Relaxed structures from a DFT study of an NbOI2-type monolayer of NbOCl2; at +2% biaxial strain

They can include metastable forms, forms that only their symmetry keeps from distorting, and reference structures, such as a clean host or a free molecule. Many lattices were held, and may come from another functional.

A free-standing sheet (4 Cl, 2 Nb and 2 O atoms), relaxed in r2SCAN+rVV10:
8
Lattice="3.9429 0 0 0 6.8138 0 0 0 18" pbc="T T F"
Cl 0.05 0 7.06
Cl 0.05 3.407 7.35
Nb 0.05 1.484 9
O 2.022 1.517 9
Nb 0.05 5.33 9
O 2.022 5.296 9
Cl 0.05 3.407 10.65
Cl 0.05 0 10.94

A free-standing sheet (4 Cl, 2 Nb and 2 O atoms), relaxed in r2SCAN+rVV10:
8
Lattice="3.9429 0 0 0 6.8138 0 0 0 18" pbc="T T F"
Cl 0.009 0 7.098
Cl 3.918 3.407 7.39
Nb 0.198 1.484 9.033
O 1.989 1.524 9.033
Nb 0.198 5.33 9.033
O 1.989 5.29 9.033
Cl 3.919 3.407 10.676
Cl 0.009 0 10.968

A free-standing sheet (4 Cl, 2 Nb and 2 O atoms), relaxed in r2SCAN+rVV10:
8
Lattice="3.9429 0 0 0 6.8138 0 0 0 18" pbc="T T F"
Cl 0.05 0 7.058
Cl 0.05 3.407 7.363
O 2.025 1.495 9
Nb 3.821 1.478 9
Nb 0.222 5.336 9
O 2.019 5.319 9
Cl 0.05 3.407 10.637
Cl 0.05 0 10.942

A free-standing sheet (4 Cl, 2 Nb and 2 O atoms), relaxed in r2SCAN+rVV10 while held at one point of the path of reversal:
8
Lattice="3.9429 0 0 0 6.8138 0 0 0 18" pbc="T T F"
Cl 0.05 0 7.091
Cl 0.05 3.407 7.396
O 2.025 1.495 9.033
Nb 3.821 1.478 9.033
Nb 0.222 5.336 9.033
O 2.018 5.319 9.033
Cl 0.05 3.407 10.67
Cl 0.05 0 10.975

A free-standing sheet (4 Cl, 2 Nb and 2 O atoms), relaxed in r2SCAN:
8
Lattice="3.9584 0 0 0 6.8467 0 0 0 18" pbc="T T F"
Cl 0.05 0 7.063
Cl 0.05 3.423 7.356
Nb 0.05 1.49 9
O 2.03 1.521 9
O 2.03 5.326 9
Nb 0.05 5.357 9
Cl 0.05 3.423 10.644
Cl 0.05 0 10.937

A free-standing sheet (4 Cl, 2 Nb and 2 O atoms), relaxed in r2SCAN:
8
Lattice="3.9584 0 0 0 6.8467 0 0 0 18" pbc="T T F"
Cl 0.009 0 7.1
Cl 3.934 3.423 7.396
Nb 0.205 1.49 9.033
O 1.991 1.528 9.033
O 1.991 5.319 9.033
Nb 0.205 5.357 9.033
Cl 3.934 3.423 10.67
Cl 0.009 0 10.965

A free-standing sheet (4 Cl, 2 Nb and 2 O atoms), relaxed in r2SCAN:
8
Lattice="3.9584 0 0 0 6.8467 0 0 0 18" pbc="T T F"
Cl 0.05 0 7.06
Cl 0.05 3.423 7.369
O 2.039 1.497 9
Nb 3.83 1.483 9
O 2.02 5.35 9
Nb 0.229 5.364 9
Cl 0.05 3.423 10.631
Cl 0.05 0 10.94

A free-standing sheet (4 Cl, 2 Nb and 2 O atoms), relaxed in r2SCAN while held at one point of the path of reversal:
8
Lattice="3.9584 0 0 0 6.8467 0 0 0 18" pbc="T T F"
Cl 0.051 0 7.092
Cl 0.05 3.424 7.402
O 2.039 1.497 9.032
Nb 3.83 1.484 9.033
O 2.02 5.349 9.033
Nb 0.229 5.364 9.033
Cl 0.05 3.423 10.664
Cl 0.05 0 10.973

A free-standing sheet (4 Cl, 2 Nb and 2 O atoms), relaxed in PBEsol:
8
Lattice="3.9457 0 0 0 6.7834 0 0 0 18" pbc="T T F"
Cl 0.05 0 7.079
Cl 0.05 3.392 7.365
Nb 0.05 1.483 9
O 2.023 1.515 9
Nb 0.05 5.3 9
O 2.023 5.268 9
Cl 0.05 3.392 10.635
Cl 0.05 0 10.921

A free-standing sheet (4 Cl, 2 Nb and 2 O atoms), relaxed in PBEsol:
8
Lattice="3.9457 0 0 0 6.7834 0 0 0 18" pbc="T T F"
Cl 0.01 0 7.118
Cl 3.917 3.392 7.406
Nb 0.199 1.484 9.033
O 1.994 1.522 9.033
Nb 0.198 5.3 9.033
O 1.994 5.262 9.033
Cl 3.918 3.392 10.66
Cl 0.01 0 10.947

A free-standing sheet (4 Cl, 2 Nb and 2 O atoms), relaxed in PBEsol:
8
Lattice="3.9457 0 0 0 6.7834 0 0 0 18" pbc="T T F"
Cl 0.05 0 7.078
Cl 0.05 3.392 7.38
O 2.021 1.491 9
Nb 3.821 1.476 9
Nb 0.225 5.307 9
O 2.025 5.293 9
Cl 0.05 3.392 10.62
Cl 0.05 0 10.922

A free-standing sheet (4 Cl, 2 Nb and 2 O atoms), relaxed in PBEsol while held at one point of the path of reversal:
8
Lattice="3.9457 0 0 0 6.7834 0 0 0 18" pbc="T T F"
Cl 0.05 0 7.11
Cl 0.05 3.392 7.413
O 2.021 1.491 9.032
Nb 3.821 1.476 9.033
Nb 0.225 5.307 9.033
O 2.025 5.293 9.033
Cl 0.05 3.392 10.653
Cl 0.05 0 10.955

A free-standing sheet (4 Cl, 2 Nb and 2 O atoms), relaxed in LDA:
8
Lattice="3.8975 0 0 0 6.7222 0 0 0 18" pbc="T T F"
Cl 0.05 0 7.089
Cl 0.05 3.361 7.371
Nb 0.05 1.473 9
O 1.998 1.507 9
Nb 0.05 5.25 9
O 1.998 5.215 9
Cl 0.05 3.361 10.629
Cl 0.05 0 10.911

A free-standing sheet (4 Cl, 2 Nb and 2 O atoms), relaxed in LDA:
8
Lattice="3.8975 0 0 0 6.7222 0 0 0 18" pbc="T T F"
Cl 0.012 0 7.127
Cl 3.876 3.361 7.41
Nb 0.172 1.473 9.033
O 1.984 1.512 9.033
Nb 0.173 5.249 9.033
O 1.984 5.211 9.033
Cl 3.876 3.361 10.655
Cl 0.012 0 10.939

A free-standing sheet (4 Cl, 2 Nb and 2 O atoms), relaxed in LDA:
8
Lattice="3.8975 0 0 0 6.7222 0 0 0 18" pbc="T T F"
Cl 0.05 0 7.088
Cl 0.05 3.361 7.383
O 1.981 1.487 9
Nb 3.798 1.467 9
O 2.016 5.235 9
Nb 0.198 5.255 9
Cl 0.05 3.361 10.617
Cl 0.05 0 10.912

A free-standing sheet (4 Cl, 2 Nb and 2 O atoms), relaxed in LDA while held at one point of the path of reversal:
8
Lattice="3.8975 0 0 0 6.7222 0 0 0 18" pbc="T T F"
Cl 0.05 0 7.121
Cl 0.05 3.361 7.416
O 1.981 1.487 9.032
Nb 3.798 1.467 9.033
O 2.015 5.235 9.033
Nb 0.198 5.255 9.033
Cl 0.049 3.361 10.65
Cl 0.05 0 10.945
